Relaxed point defects in Sr4Ti3Zr3O16 (C2)

Each is one defect in a periodic cell, named by the atoms that it adds and removes. Nearby atoms may have rearranged, and its site needn't be the most stable one. Unless it was free, the lattice is the bulk crystal's, which may come from another functional.

O in place of one Ti atom (O81Sr20Ti14Zr15, charge -4), loosely relaxed in r2SCAN:
130
Lattice="-8.4307 2.8194 0.02 -2.8102 -8.4583 0.0067 -0.0513 2.8194 21.2728" pbc="T T T"
Ti -2.837 -8.419 0.025
Ti -8.44 -2.787 0.032
Ti -2.834 -2.84 0.005
O -1.424 -1.541 0.018
Ti -5.626 -5.65 0.077
O -7.016 -4.339 0.057
Ti -5.587 -0.009 0.055
O -6.977 1.293 0.077
O -0.078 0.057 1.785
O -5.463 -5.766 1.911
O -2.98 -3.047 1.877
O -8.461 -2.791 1.869
O -5.424 -0.244 1.886
Sr -8.597 -5.623 2.032
Sr -5.628 -2.875 1.978
Sr -8.431 0.134 2.04
Sr -2.82 -5.771 2.106
Sr -2.703 0.009 2.07
O -7.034 -4.232 3.643
O -1.547 -1.619 3.691
O -6.863 1.219 3.689
O -9.708 -4.146 3.847
O -9.83 -1.466 3.828
O -6.955 -1.459 3.81
O -4.154 1.349 3.839
Ti -8.424 -2.861 3.878
Ti -2.804 -2.891 3.865
Ti -5.59 -0.041 3.896
O -4.228 -7.061 3.982
O -4.291 -4.333 4.005
O -4.2 -1.555 4
Ti -5.747 -5.609 4.124
O -4.642 -6.648 5.338
Sr -8.797 -5.688 5.552
Sr -8.372 -0.008 5.564
Sr -2.573 -5.588 5.727
Sr -2.594 -0.359 5.706
O -8.38 -2.762 5.812
Sr -5.662 -2.807 5.753
O -5.683 0.006 5.833
O -2.604 -2.931 5.874
O -6.39 -5.146 5.968
O -8.381 2.362 6.081
O -4.19 -4.392 7.415
O -9.815 -4.249 7.509
O -7.048 -1.408 7.606
O -3.929 1.063 7.563
Zr -5.676 -5.695 7.869
O -1.613 -1.359 7.893
Zr -8.387 -2.889 7.965
Zr -2.821 -2.942 7.987
Zr -5.574 -0.041 7.957
Zr -8.426 2.749 7.993
O -4.389 -1.674 8.462
O -9.833 -1.515 8.5
O -6.901 1.426 8.522
O -1.296 1.465 8.483
O -7.008 -4.278 8.553
O -5.671 -5.744 10.12
O -5.581 -0.059 10.146
O -2.848 -2.958 10.166
O -8.438 -2.92 10.162
O -8.427 2.723 10.236
Zr -4.231 -1.511 10.611
Zr -1.415 1.335 10.574
Zr -7.019 -4.325 10.662
Zr -9.83 -1.512 10.651
Zr -7.015 1.33 10.654
O -2.817 -5.725 11.145
O -2.81 -0.098 11.119
O -5.645 -2.896 11.173
O -8.418 -0.097 11.157
O -5.624 2.745 11.191
O -9.808 -1.518 12.843
O -4.25 -1.452 12.807
O -1.421 1.342 12.829
O -7.026 -4.302 12.898
O -7 1.298 12.863
Zr -2.826 -5.723 13.294
Zr -5.626 -2.881 13.327
Zr -8.443 -0.079 13.32
Zr -2.824 -0.076 13.278
Zr -5.63 2.735 13.336
O -4.154 -4.239 13.673
O -1.375 -1.444 13.683
O -4.148 1.395 13.733
O -9.814 -4.278 13.76
O -7.007 -1.453 13.775
O -2.905 -5.75 15.422
O -5.608 -2.96 15.441
O -2.937 -0.226 15.425
O -8.545 -0.133 15.445
O -5.743 2.588 15.437
Sr -8.435 2.771 15.55
Sr -2.796 2.798 15.532
Sr -2.837 -2.863 15.562
Sr -8.452 -2.84 15.556
Sr -5.62 -0.045 15.557
O -7.066 -4.369 17.255
O -7.056 -1.519 17.319
O -1.451 1.267 17.257
O -7.044 4.112 17.321
Ti -2.85 -5.66 17.398
Ti -5.675 -2.831 17.42
O -9.884 -1.546 17.371
O -4.26 -1.549 17.413
O -1.429 -1.534 17.396
Ti -8.469 -0.013 17.408
Ti -2.849 -0.014 17.384
O -7.071 1.28 17.375
O -4.241 1.292 17.388
Ti -5.666 2.811 17.387
O -4.246 -4.357 17.453
O -11.259 -3.086 19.278
O -5.82 -2.942 19.277
O -8.426 -0.169 19.295
O -2.801 -0.095 19.27
O -5.658 2.773 19.285
Sr -8.48 -2.842 19.422
Sr -2.86 -2.825 19.373
Sr -5.681 -0.038 19.38
Sr -8.475 2.799 19.41
Sr -2.882 2.793 19.375
O -4.264 -4.314 21.059
O -4.287 -1.527 21.094
O -4.247 1.276 21.124
O -9.87 -1.501 21.187
O -9.877 1.317 21.169
O -7.051 1.307 21.184
O -4.234 4.104 21.254

O in place of one Ti atom (O81Sr20Ti14Zr15, charge -1, atomic moments summing to 0.9 μB), loosely relaxed in r2SCAN:
130
Lattice="-8.4307 2.8194 0.02 -2.8102 -8.4583 0.0067 -0.0513 2.8194 21.2728" pbc="T T T"
Ti -2.827 -2.823 0.009
O -4.309 -1.664 0.019
O -9.862 -1.527 0.031
O -3.942 1.134 0.057
O -3.866 -7.129 0.303
O -10.016 -4.228 0.517
O -5.572 -5.773 1.93
O -8.358 -2.934 1.919
Sr -8.397 0.161 1.851
Sr -8.555 -5.711 1.999
O -2.844 -2.955 1.983
Sr -5.609 -2.808 1.983
O -5.604 -0.18 1.959
Sr -2.659 -0.075 1.953
Sr -2.859 -5.519 2.084
O -8.441 2.574 2.161
O -4.198 1.284 3.847
Ti -5.662 -5.644 3.903
O -7.028 -4.357 3.88
O -9.827 -4.3 3.901
O -4.247 -4.333 3.908
Ti -8.436 -2.804 3.902
Ti -2.813 -2.8 3.934
O -9.812 -1.523 3.927
O -7.009 -1.531 3.889
Ti -5.617 -0.012 3.903
Ti -8.438 2.858 3.922
O -4.206 -7.128 3.998
O -4.198 -1.537 3.955
O -1.442 -1.517 3.961
O -6.962 1.283 3.96
Sr -8.457 0.002 5.741
O -5.656 -5.733 5.839
Sr -8.474 -5.642 5.764
Sr -2.862 -5.639 5.767
O -8.362 -2.968 5.832
Sr -5.663 -2.849 5.755
O -5.539 -0.16 5.842
Sr -2.86 0.003 5.757
O -2.744 -3.015 5.853
O -8.308 2.62 5.897
O -7.119 -1.402 7.547
O -9.926 -4.197 7.585
O -4.29 -4.249 7.564
O -1.52 -1.393 7.561
O -4.292 1.394 7.571
Zr -5.66 -5.684 7.99
Zr -8.46 -2.86 8
Zr -2.838 -2.87 7.987
Zr -5.654 -0.054 7.979
Zr -8.456 2.767 7.975
O -1.445 1.362 8.428
O -7.071 -4.273 8.476
O -4.282 -1.485 8.46
O -9.863 -1.444 8.497
O -7.062 1.36 8.468
O -5.66 -5.694 10.141
O -2.847 -2.871 10.145
O -5.662 -0.058 10.14
O -8.467 2.763 10.148
O -8.461 -2.865 10.161
Zr -4.259 -1.468 10.641
Zr -1.439 1.349 10.623
Zr -7.064 1.353 10.648
Zr -7.068 -4.291 10.664
Zr -9.875 -1.463 10.677
O -2.847 -5.693 11.131
O -2.852 -0.056 11.134
O -5.662 -2.877 11.151
O -8.472 -0.047 11.174
O -5.659 2.76 11.159
O -7.02 -4.322 12.848
O -4.246 -1.465 12.82
O -7.038 1.337 12.83
O -1.4 1.311 12.793
O -9.889 -1.439 12.87
Zr -2.838 -5.719 13.308
Zr -5.651 -2.883 13.304
Zr -8.458 -0.053 13.327
Zr -2.838 -0.068 13.298
Zr -5.646 2.74 13.325
O -4.213 -4.255 13.734
O -9.75 -4.214 13.718
O -7.058 -1.469 13.708
O -4.153 1.407 13.732
O -1.391 -1.436 13.761
O -2.978 -5.905 15.371
O -2.987 -0.23 15.435
O -5.711 -2.874 15.456
Sr -8.439 -2.833 15.538
Sr -2.864 -2.834 15.51
O -8.384 -0.065 15.502
O -5.816 2.542 15.455
Sr -2.806 2.797 15.51
Sr -5.655 -0.057 15.554
Sr -8.43 2.773 15.568
O -9.887 -1.532 17.226
Ti -2.865 -5.619 17.325
O -7.074 -4.369 17.264
O -4.258 -4.312 17.308
Ti -2.866 0.006 17.342
O -1.504 1.256 17.268
Ti -5.692 -2.849 17.398
O -4.32 -1.538 17.412
O -1.466 -1.544 17.393
Ti -8.493 -0.01 17.428
O -4.267 1.281 17.369
Ti -5.652 2.804 17.382
O -7.019 4.1 17.358
O -7.089 -1.558 17.529
O -7.108 1.258 17.564
O -2.904 -5.882 19.09
Sr -2.907 -2.675 19.209
Sr -8.637 -2.889 19.322
O -2.893 -0.125 19.301
Sr -5.614 0.022 19.316
O -5.533 2.726 19.314
Sr -2.726 2.74 19.349
O -5.611 -3.106 19.365
O -8.73 -0.301 19.41
Sr -8.462 2.986 19.428
O -2.717 -4.54 20.968
O -7.19 -1.605 21.237
O -4.33 -1.6 21.23
O -7.116 1.321 21.157
Ti -5.787 -2.763 21.275
Ti -8.471 0.122 21.275
O -1.604 1.242 21.27
Ti -5.535 2.835 21.277
O -6.8 4.109 21.271

O in place of one Ti atom (O81Sr20Ti14Zr15, charge -3, atomic moments summing to 0.9 μB), loosely relaxed in r2SCAN:
130
Lattice="-8.4307 2.8194 0.02 -2.8102 -8.4583 0.0067 -0.0513 2.8194 21.2728" pbc="T T T"
Ti -2.842 -8.413 0.019
Ti -8.457 -2.785 0.029
O -1.436 -1.539 0.036
Ti -5.597 0.007 0.041
Ti -5.64 -5.642 0.077
O -7.03 -4.341 0.062
O -6.987 1.296 0.06
O -8.48 2.875 1.807
O -5.489 -5.775 1.93
O -2.989 -3.05 1.88
O -8.515 -2.859 1.886
O -5.446 -0.192 1.898
Sr -8.614 -5.627 2.032
Sr -5.642 -2.866 1.957
Sr -2.704 0.02 2.047
Sr -8.435 0.144 2.026
Sr -2.829 -5.767 2.08
O -7.04 -4.24 3.667
O -1.553 -1.612 3.701
Ti -2.809 -2.881 3.823
O -9.838 -1.468 3.829
O -6.972 -1.463 3.792
O -6.888 1.222 3.758
O -9.712 -4.171 3.946
Ti -8.438 -2.884 3.865
Ti -5.612 -0.049 3.868
O -4.163 1.34 3.888
O -4.218 -7.074 3.996
O -4.291 -4.342 4.006
O -4.218 -1.557 3.977
Ti -5.73 -5.609 4.109
O -4.647 -6.651 5.344
Sr -8.392 -0.041 5.549
Sr -8.713 -5.745 5.579
Sr -2.582 -5.573 5.69
Sr -5.662 -2.797 5.716
Sr -2.707 -0.324 5.677
O -8.367 -2.695 5.827
O -2.651 -2.926 5.861
O -5.686 -0.04 5.852
O -6.363 -5.129 5.988
O -8.549 2.333 6.113
O -9.816 -4.299 7.407
O -4.169 -4.38 7.464
O -3.929 1.086 7.536
O -6.977 -1.472 7.686
O -1.355 -1.451 7.69
Zr -5.677 -5.696 7.879
Zr -2.804 -2.967 7.934
Zr -8.367 -2.892 7.935
Zr -5.559 -0.039 7.959
Zr -8.36 2.828 8.103
O -4.249 -1.593 8.423
O -9.834 -1.554 8.46
O -6.848 1.461 8.53
O -1.297 1.45 8.519
O -7.053 -4.333 8.555
O -5.668 -5.742 10.129
O -8.445 -2.931 10.144
O -2.781 -2.923 10.113
O -5.567 -0.091 10.144
O -8.423 2.716 10.231
Zr -9.816 -1.516 10.641
Zr -4.197 -1.525 10.612
Zr -1.432 1.357 10.625
Zr -7.024 -4.322 10.668
Zr -6.98 1.301 10.67
O -2.816 -5.713 11.142
O -8.4 -0.106 11.148
O -2.799 -0.1 11.124
O -5.615 -2.911 11.151
O -5.617 2.735 11.189
O -9.816 -1.5 12.824
O -4.224 -1.473 12.794
O -1.422 1.353 12.836
O -7.035 -4.284 12.882
O -6.993 1.299 12.857
Zr -2.82 -5.708 13.304
Zr -5.626 -2.877 13.325
Zr -8.445 -0.077 13.324
Zr -2.826 -0.077 13.293
Zr -5.628 2.743 13.338
O -9.82 -4.277 13.749
O -4.169 -4.245 13.684
O -1.353 -1.421 13.688
O -4.148 1.398 13.724
O -6.995 -1.439 13.76
O -2.88 -5.732 15.426
O -5.631 -2.955 15.443
O -8.563 -0.159 15.446
O -2.955 -0.232 15.425
O -5.723 2.617 15.438
Sr -2.805 2.81 15.536
Sr -2.842 -2.866 15.571
Sr -8.452 -2.841 15.564
Sr -5.626 -0.043 15.563
Sr -8.432 2.781 15.553
O -1.46 1.271 17.239
O -7.07 -4.369 17.287
O -7.064 -1.517 17.335
O -7.076 1.283 17.345
O -7.048 4.114 17.336
Ti -2.855 -5.654 17.404
O -4.251 -4.35 17.445
Ti -5.678 -2.826 17.426
O -9.887 -1.541 17.405
O -4.267 -1.544 17.414
O -1.434 -1.529 17.391
Ti -8.475 -0.009 17.407
Ti -2.855 -0.009 17.379
O -4.246 1.292 17.392
Ti -5.67 2.813 17.389
O -5.81 -2.936 19.289
O -8.417 -0.134 19.304
O -2.805 -0.091 19.278
O -0.059 2.546 19.255
O -5.683 2.742 19.295
Sr -8.482 -2.831 19.41
Sr -2.874 -2.818 19.372
Sr -5.693 -0.029 19.378
Sr -8.482 2.798 19.404
Sr -2.881 2.801 19.369
O -4.276 -4.313 21.087
O -4.301 -1.524 21.113
O -4.261 1.281 21.148
O -9.884 -1.5 21.156
O -9.888 1.317 21.191
O -7.067 1.302 21.24
O -4.246 4.105 21.243
Ti -2.894 -0.009 21.267

Sr in place of one O atom (O79Sr21Ti15Zr15, charge +4), loosely relaxed in r2SCAN:
130
Lattice="-8.4307 2.8194 0.02 -2.8102 -8.4583 0.0067 -0.0513 2.8194 21.2728" pbc="T T T"
O -4.249 -4.304 0.044
O -4.255 1.311 0.021
O -4.218 -7.134 0.063
O -9.863 -4.329 0.058
O -4.219 -1.49 0.086
Sr -8.432 -5.689 1.83
Sr -2.874 -5.603 1.813
Sr -5.626 -2.792 1.839
Sr -8.45 -0.039 1.814
O -8.423 -2.903 1.933
Sr -2.87 0.022 1.852
O -5.709 -5.727 1.953
O -2.684 -2.917 1.954
O -5.755 -0.054 1.982
O -8.436 2.622 1.97
O -4.272 -4.297 3.696
Ti -8.467 -2.875 3.7
Ti -8.458 2.779 3.736
Ti -5.677 -5.598 3.839
Ti -2.877 -2.813 3.83
O -4.199 -1.489 3.766
O -4.247 1.375 3.829
O -4.214 -7.179 3.899
O -9.848 -4.35 3.896
Ti -5.624 0.057 3.891
O -7.086 -4.291 4.014
O -9.823 -1.559 3.969
O -7.087 -1.564 3.999
O -1.41 -1.475 4.046
O -7.071 1.34 4.1
Sr -2.889 -5.692 5.475
Sr -5.602 -2.806 5.579
Sr -8.5 -0.136 5.55
Sr -2.842 0.017 5.62
Sr -8.493 -5.635 5.748
O -5.514 -5.619 5.845
O -3.117 -3.102 5.8
O -5.319 -0.115 5.77
O -8.201 3.179 6.524
O -8.866 -3.271 6.621
O -1.55 -1.777 7.192
O -6.968 -1.158 7.226
O -4.295 1.543 7.528
O -3.687 -4.923 7.787
Zr -2.918 -3.075 7.928
Zr -5.482 0.036 7.945
Zr -5.568 -5.731 7.976
Zr -7.936 -2.503 8.144
Zr -8.816 2.235 8.111
O -4.303 -1.617 8.368
O -6.642 -4.045 8.473
O -7.01 1.37 8.48
O -9.636 -1.338 8.586
O -1.638 1.027 8.551
Sr -10.511 -3.68 8.671
O -8.48 -2.976 10.146
O -2.818 -2.895 10.096
O -5.572 -0.072 10.072
O -5.643 -5.764 10.152
O -8.417 2.755 10.176
Zr -6.977 -4.329 10.709
Zr -4.243 -1.528 10.654
Zr -6.955 1.341 10.683
Zr -9.817 -1.384 10.757
Zr -1.525 1.264 10.76
O -2.793 -5.751 11.036
O -5.664 -2.858 11.172
O -2.831 -0.164 11.195
O -8.365 -0.068 11.166
O -5.618 2.767 11.152
O -6.996 -4.324 12.835
O -4.262 -1.467 12.834
O -9.902 -1.39 12.849
O -7.009 1.354 12.842
O -1.48 1.382 12.848
Zr -2.849 -5.68 13.288
Zr -5.647 2.786 13.348
Zr -5.66 -2.861 13.356
Zr -2.879 -0.072 13.366
Zr -8.441 -0.016 13.352
O -9.815 -4.205 13.717
O -4.201 -4.238 13.736
O -1.379 -1.393 13.746
O -7.066 -1.454 13.765
O -4.224 1.391 13.782
O -2.91 -5.776 15.431
O -5.711 -2.935 15.478
Sr -2.846 -2.822 15.544
O -2.928 -0.156 15.481
O -8.492 -0.073 15.472
O -5.743 2.728 15.477
Sr -2.839 2.826 15.538
Sr -8.461 -2.818 15.561
Sr -5.658 0.007 15.572
Sr -8.462 2.831 15.562
Ti -2.868 -5.596 17.326
O -9.899 -1.505 17.339
O -7.092 -4.321 17.399
O -4.258 -4.315 17.403
Ti -5.679 -2.781 17.382
O -7.067 -1.492 17.438
O -4.28 -1.508 17.406
O -1.449 -1.49 17.436
Ti -8.487 0.045 17.36
Ti -2.872 0.039 17.377
O -7.09 1.317 17.416
O -4.262 1.331 17.411
O -1.469 1.313 17.373
Ti -5.676 2.859 17.383
O -7.074 4.152 17.458
O -2.886 -5.687 19.32
Sr -8.494 -2.818 19.303
Sr -2.898 -2.788 19.298
O -8.532 -0.15 19.327
Sr -5.674 0.021 19.316
Sr -8.5 2.848 19.304
Sr -2.891 2.845 19.309
O -5.676 -2.943 19.36
O -2.914 -0.088 19.351
O -5.663 2.696 19.356
Ti -2.892 -5.595 21.163
Ti -5.709 -2.767 21.243
Ti -8.519 0.025 21.159
Ti -2.877 0.057 21.235
O -1.469 1.329 21.235
Ti -5.713 2.861 21.236
O -7.098 4.146 21.245
O -7.101 -1.499 21.273
O -9.894 1.311 21.265
O -7.112 1.304 21.255

Sr in place of one Zr atom (O80Sr21Ti15Zr14, charge -2), loosely relaxed in r2SCAN:
130
Lattice="-8.4307 2.8194 0.02 -2.8102 -8.4583 0.0067 -0.0513 2.8194 21.2728" pbc="T T T"
Ti -5.616 -5.633 0.013
Ti -8.429 -2.795 0.021
Ti -2.8 -2.803 0.009
O -1.394 -1.538 0.04
Ti -5.613 0.016 0.016
O -4.207 1.281 0.024
O -6.999 -4.351 0.074
O -7.02 -1.529 0.051
O -7.005 1.291 0.068
O -5.532 -5.833 1.936
Sr -8.462 -5.636 1.932
Sr -2.818 -5.637 1.934
O -2.815 -2.975 1.919
O -8.505 -2.945 1.928
Sr -5.617 -2.814 1.925
O -5.544 -0.175 1.935
Sr -8.437 -0.002 1.942
Sr -2.813 -0.015 1.941
O -8.453 2.753 1.949
O -7.027 -4.319 3.746
O -4.221 -4.34 3.832
O -7.038 -1.513 3.804
O -1.403 -1.523 3.81
O -6.987 1.284 3.794
O -4.198 1.304 3.837
Ti -5.664 -5.604 3.876
O -9.842 -4.337 3.868
Ti -8.469 -2.805 3.882
Ti -2.827 -2.811 3.898
O -9.829 -1.516 3.882
O -4.199 -1.54 3.882
Ti -5.62 0.013 3.872
Ti -8.446 2.833 3.908
O -4.204 -7.159 4.036
Sr -5.694 -2.832 5.696
Sr -8.456 -0.015 5.714
Sr -8.466 -5.628 5.776
O -5.763 -5.569 5.765
Sr -2.925 -5.645 5.788
O -2.748 -2.988 5.788
O -8.366 -2.939 5.778
O -5.568 -0.161 5.777
Sr -2.832 0.042 5.803
O -8.265 2.535 5.764
O -9.922 -4.215 7.459
O -4.345 -4.146 7.486
O -1.439 -1.486 7.472
O -7.096 -1.431 7.507
O -4.261 1.37 7.481
Zr -5.684 -5.636 7.937
Zr -5.624 -0.069 7.948
O -1.447 1.379 7.864
Zr -8.441 2.751 7.92
Zr -2.843 -2.854 7.979
Zr -8.501 -2.84 7.96
O -6.961 1.362 8.328
O -7.217 -4.307 8.359
O -9.953 -1.49 8.491
O -4.187 -1.42 8.488
O -8.403 2.607 9.948
O -5.669 -5.458 9.96
O -8.446 -2.808 10.102
O -5.679 -0.099 10.091
O -2.839 -2.856 10.153
Zr -7.083 -4.255 10.608
Zr -7.037 1.347 10.589
Sr -1.453 1.35 10.639
Zr -4.269 -1.481 10.699
Zr -9.852 -1.431 10.707
O -5.647 2.769 11.135
O -5.73 -2.817 11.209
O -8.416 -0.055 11.203
O -2.675 -5.628 11.328
O -3.068 -0.072 11.356
O -6.989 -4.371 12.815
O -7.076 1.428 12.807
O -4.179 -1.628 12.96
O -9.857 -1.352 12.958
Zr -8.427 -0.022 13.348
Zr -5.637 2.763 13.308
Zr -2.799 -5.67 13.354
Zr -5.664 -2.906 13.35
Zr -2.862 -0.085 13.381
O -1.403 1.335 13.419
O -4.235 -4.293 13.822
O -9.732 -4.2 13.8
O -6.991 -1.416 13.796
O -1.367 -1.43 13.829
O -4.284 1.329 13.819
O -2.698 -5.607 15.528
O -5.74 -2.984 15.518
Sr -2.815 -2.856 15.517
O -3.054 -0.281 15.532
O -8.503 -0.161 15.531
O -5.757 2.658 15.498
Sr -2.791 2.768 15.495
Sr -8.45 2.88 15.487
Sr -8.456 -2.808 15.598
Sr -5.644 -0.032 15.602
O -1.458 1.286 17.25
Ti -2.836 -5.615 17.413
O -7.085 -4.376 17.414
Ti -5.672 -2.831 17.422
Ti -8.475 0.021 17.425
Ti -2.857 -0.003 17.393
O -7.06 1.276 17.437
Ti -5.673 2.819 17.394
O -4.256 -4.357 17.467
O -4.281 -1.568 17.497
O -7.062 -1.532 17.472
O -1.43 -1.513 17.455
O -4.253 1.291 17.461
O -7.06 4.122 17.467
O -9.877 -1.508 17.556
O -2.81 -0.094 19.337
Sr -2.874 2.802 19.345
O -2.904 -5.861 19.353
O -5.735 -2.995 19.375
Sr -8.463 -2.827 19.382
Sr -2.855 -2.814 19.357
O -8.421 -0.116 19.384
Sr -5.669 -0.005 19.37
O -5.689 2.683 19.372
Sr -8.47 2.806 19.357
O -4.244 -4.349 21.235
O -9.882 -1.547 21.237
O -4.26 -1.537 21.238
Ti -2.87 -5.623 21.269
O -9.876 1.293 21.266
O -4.239 1.288 21.258

Sr in place of one Ti atom (O80Sr21Ti14Zr15, charge -2), loosely relaxed in r2SCAN:
130
Lattice="-8.4307 2.8194 0.02 -2.8102 -8.4583 0.0067 -0.0513 2.8194 21.2728" pbc="T T T"
Ti -5.587 -5.675 0.014
Ti -5.63 -0.019 0.021
O -6.983 -4.363 0.139
O -6.993 1.292 0.121
O -0.306 0.099 1.751
O -5.437 -5.943 1.947
Sr -8.372 -5.701 1.949
Sr -2.742 -5.646 1.895
O -2.826 -3.002 1.86
Sr -5.624 -2.879 1.942
O -8.391 -2.69 1.879
O -5.463 -0.29 1.87
Sr -2.86 -0.116 1.893
Sr -8.464 -0.035 1.943
O -9.563 -4.247 3.633
O -6.887 1.16 3.557
O -6.944 -4.263 3.73
O -4.198 -4.373 3.816
O -1.496 -1.718 3.773
Ti -5.62 -5.678 3.924
Ti -8.435 -2.855 3.897
Ti -2.862 -2.891 3.891
O -4.206 -1.564 3.877
O -6.98 -1.499 3.869
Ti -5.637 -0.082 3.867
O -4.197 1.317 3.858
O -9.856 -1.56 3.979
Sr -8.454 2.807 4.106
O -4.43 -6.934 4.614
Sr -8.356 -5.665 5.687
Sr -5.686 -2.842 5.734
Sr -8.427 -0.154 5.717
O -8.353 -2.96 5.84
O -5.604 -0.123 5.817
Sr -3.053 -0.102 5.794
Sr -2.907 -5.458 5.862
O -5.897 -5.332 5.933
O -2.887 -2.92 5.861
O -7.791 2.104 6.231
O -1.618 -1.26 7.549
O -4.285 1.366 7.544
O -10.076 -4.064 7.578
O -7.13 -1.4 7.585
O -4.254 -4.241 7.686
Zr -5.696 -5.643 7.993
Zr -8.504 -2.864 7.989
Zr -2.856 -2.79 8.013
Zr -5.716 -0.008 8.008
Zr -8.424 2.74 8.004
O -1.481 1.392 8.444
O -7.162 -4.297 8.526
O -4.337 -1.442 8.495
O -9.824 -1.338 8.469
O -7.057 1.365 8.679
O -5.697 -5.655 10.173
O -8.499 -2.843 10.161
O -2.835 -2.81 10.162
O -5.657 -0.021 10.21
O -8.467 2.799 10.213
Zr -1.449 1.388 10.597
Zr -7.088 -4.252 10.685
Zr -9.88 -1.425 10.665
Zr -4.275 -1.424 10.667
Zr -7.071 1.385 10.74
O -2.872 -5.637 11.137
O -2.856 -0.015 11.147
O -5.674 -2.845 11.174
O -8.474 -0.03 11.213
O -5.673 2.807 11.22
O -4.25 -1.424 12.846
O -1.383 1.336 12.811
O -7.048 -4.252 12.88
O -9.818 -1.5 12.852
O -7.019 1.341 12.946
Zr -2.827 -5.701 13.308
Zr -5.63 -2.867 13.335
Zr -2.813 -0.044 13.299
Zr -8.453 -0.071 13.361
Zr -5.624 2.773 13.362
O -4.161 -4.223 13.692
O -1.396 -1.439 13.721
O -4.132 1.435 13.738
O -9.808 -4.242 13.798
O -6.993 -1.429 13.799
O -2.957 -5.767 15.445
O -2.908 -0.159 15.449
O -5.666 -3.007 15.46
O -8.563 -0.141 15.471
O -5.689 2.638 15.465
Sr -8.438 -2.834 15.566
Sr -2.822 -2.841 15.556
Sr -5.616 -0.011 15.552
Sr -8.438 2.799 15.554
Sr -2.803 2.804 15.563
O -7.046 -1.507 17.319
O -7.044 4.119 17.327
Ti -2.845 -5.643 17.401
O -7.062 -4.359 17.35
Ti -5.671 -2.817 17.4
O -4.257 -1.559 17.355
O -9.887 -1.537 17.368
O -1.418 -1.525 17.423
Ti -8.463 -0.009 17.406
Ti -2.849 -0.005 17.386
O -7.069 1.284 17.378
O -4.248 1.294 17.43
O -1.455 1.27 17.358
Ti -5.667 2.826 17.395
O -4.249 -4.348 17.496
O -11.176 -3.053 19.294
O -5.804 -2.853 19.314
Sr -2.841 -2.832 19.327
O -8.413 -0.221 19.313
O -2.881 -0.188 19.281
O -5.689 2.773 19.309
Sr -2.887 2.796 19.335
Sr -8.471 -2.849 19.39
Sr -5.66 -0.04 19.351
Sr -8.469 2.801 19.361
O -4.247 -4.306 20.961
O -7.034 1.292 21.146
O -4.22 1.273 21.149
O -4.259 -1.565 21.227
Ti -2.855 -0.009 21.235
O -9.851 1.286 21.167
O -1.452 1.266 21.172
Ti -2.877 -5.605 21.264
O -9.852 -1.52 21.279
Ti -8.459 0.008 21.289
O -4.239 4.083 21.259
